Relaxed surfaces of NaBiS2 (C2/c)

Miller indices refer to the conventional cell with roughly a = 8.2 Å, b = 8.2 Å, c = 7.0 Å, beta = 125.0°. A slab's termination, or an adsorbate's site, needn't be the most stable one. Unless it was free, the lattice is the bulk crystal's, which may come from another functional.

A (110) slab (6 Bi, 6 Na and 12 S atoms), relaxed in r2SCAN:
24
Lattice="5.7521 0 0 -2.7587 6.4693 0 0 0 29.0746" pbc="T T F"
S 1.514 3.842 7.523
Na -1.356 3.948 7.573
S 1.598 0.058 8.618
Bi 1.488 6.31 8.774
Bi 1.589 2.586 9.785
S 4.253 2.513 9.959
S 1.57 5.209 11.064
Na -1.318 5.186 11.253
Na 4.33 1.321 12.577
S 1.442 1.309 12.767
S -1.252 4.008 13.888
Bi 1.424 3.875 14.017
Bi 1.517 0.118 15.058
S 1.434 6.455 15.187
S 1.498 2.685 16.308
Na 4.363 2.673 16.498
Na 1.5 5.277 17.822
S -1.389 5.254 18.01
S 4.439 1.481 19.116
Bi 1.351 1.408 19.29
Bi -1.306 4.153 20.301
S 1.342 3.936 20.456
Na 4.297 0.046 21.502
S 1.426 0.152 21.551

A (001) slab (6 Bi, 6 Na and 12 S atoms), relaxed in r2SCAN:
24
Lattice="5.7521 0 0 -0.0531 5.7519 0 0 0 29.5843" pbc="T T F"
S 0.022 1.251 7.452
Na 2.895 1.399 7.536
S 2.976 4.259 7.632
Bi 5.661 4.507 7.625
Na 0.016 1.44 10.335
S 0.054 4.319 10.283
Bi 2.84 4.199 10.369
S 2.89 1.555 10.505
Bi 2.814 1.565 13.341
S 2.887 4.224 13.265
S 0.136 1.446 13.387
Na 0.003 4.334 13.392
Bi 0.126 1.403 16.243
S 2.804 1.521 16.198
Na 2.884 4.386 16.192
S 0 4.496 16.32
S 0.051 1.413 19.079
Na 2.924 1.528 19.249
Bi 0.048 4.52 19.215
S 2.833 4.4 19.301
Na 0.045 1.569 22.048
Bi 2.978 4.212 21.959
S 5.664 4.461 21.953
S 2.918 1.716 22.132

A (22-1) slab (8 Bi, 8 Na and 16 S atoms), relaxed in r2SCAN with the first 16 atoms held:
32
Lattice="5.7521 0 0 0.1817 11.6804 0 0 0 23.703" pbc="T T F"
Bi 1.606 1.413 10.296
S 1.561 4.25 10.286
S 4.234 1.333 10.442
Na 4.422 4.335 10.401
Na 1.565 7.255 10.427
S 1.753 10.258 10.385
S 4.426 7.34 10.542
Bi 4.38 10.177 10.532
Bi 4.547 7.298 13.171
S 4.501 10.135 13.161
Na 4.324 1.46 13.302
S 4.512 4.463 13.261
S 1.422 7.218 13.318
Na 1.61 10.22 13.276
S 1.432 1.545 13.417
Bi 1.387 4.382 13.407
Na 4.39 1.426 7.633
S 4.573 4.369 7.558
S 1.406 7.201 7.641
Na 1.644 10.168 7.606
S 1.51 1.462 7.707
Bi 1.401 4.306 7.703
S 4.529 10.039 7.764
Bi 4.581 7.36 7.851
S 4.398 7.436 15.939
Bi 4.346 10.115 15.852
Bi 1.593 1.489 16
S 1.483 4.333 15.996
S 4.173 1.426 16.145
Na 4.356 4.369 16.07
Na 1.531 7.308 16.097
S 1.769 10.274 16.062
